Relaxed structures: P63/mmc AuSn(10-10) on Cmcm ZrSi2(021)

4 cells of AuSn(10-10) on 3 of ZrSi2(021), with [2-423] along [31-2]; the film is strained by −1.1% and −4.7% in the plane and +4.2% along its normal. The learned potential PET-MAD placed the film on the substrate, for up to three pairs of terminations. DFT then relaxed up to 6 Å on each side of the interface, with the rest of the substrate held and the rest of the film rigid, and the same atoms of each slab alone.

The strained slab of P63/mmc AuSn(10-10) alone (32 Au and 32 Sn atoms), relaxed in r2SCAN+rVV10:
64
Lattice="5.523 8.2624 0 -5.523 8.2624 0 0 0 28" pbc="T T F"
Sn -0.402 2.317 6.944
Sn -0.402 6.447 6.944
Sn -0.399 10.579 6.945
Sn -0.399 14.711 6.945
Au -1.788 4.381 8.264
Au 0.984 4.382 8.267
Au -4.539 8.516 8.268
Au -1.788 8.514 8.263
Au 0.984 8.511 8.266
Au 3.735 8.514 8.264
Au -1.788 12.645 8.262
Au 0.984 12.646 8.268
Sn -3.162 6.449 9.529
Sn 2.361 6.447 9.53
Sn -3.161 10.58 9.53
Sn 2.359 10.579 9.529
Sn -0.403 4.378 10.758
Sn -0.402 8.51 10.758
Sn 5.121 8.51 10.759
Sn -0.402 12.641 10.759
Au 0.985 2.313 12.073
Au -1.79 6.444 12.07
Au 0.985 6.444 12.072
Au 3.733 6.444 12.071
Au -1.79 10.575 12.07
Au 0.985 10.575 12.073
Au 3.732 10.575 12.07
Au 0.985 14.706 12.073
Sn 2.359 4.378 13.44
Sn -3.164 8.509 13.44
Sn 2.359 8.509 13.44
Sn 2.359 12.64 13.44
Sn -0.403 2.31 14.557
Sn -0.403 6.441 14.557
Sn -0.403 10.572 14.557
Sn -0.403 14.704 14.557
Au -1.782 4.377 15.952
Au 0.98 4.377 15.953
Au -4.543 8.508 15.953
Au -1.782 8.508 15.952
Au 0.98 8.508 15.953
Au 3.741 8.508 15.952
Au -1.782 12.64 15.952
Au 0.98 12.639 15.953
Sn -3.163 6.444 17.291
Sn 2.361 6.444 17.291
Sn -3.163 10.575 17.291
Sn 2.361 10.575 17.291
Sn -0.401 4.382 18.482
Sn -0.401 8.514 18.482
Sn 5.122 8.514 18.482
Sn -0.401 12.645 18.482
Au 0.969 2.316 19.782
Au 0.969 6.447 19.782
Au -1.774 6.45 19.782
Au 3.749 6.45 19.782
Au -1.774 10.582 19.782
Au 0.969 10.578 19.782
Au 3.749 10.582 19.782
Au 0.969 14.71 19.782
Sn 2.357 4.384 21.094
Sn -3.166 8.516 21.094
Sn 2.357 8.516 21.094
Sn 2.357 12.647 21.094
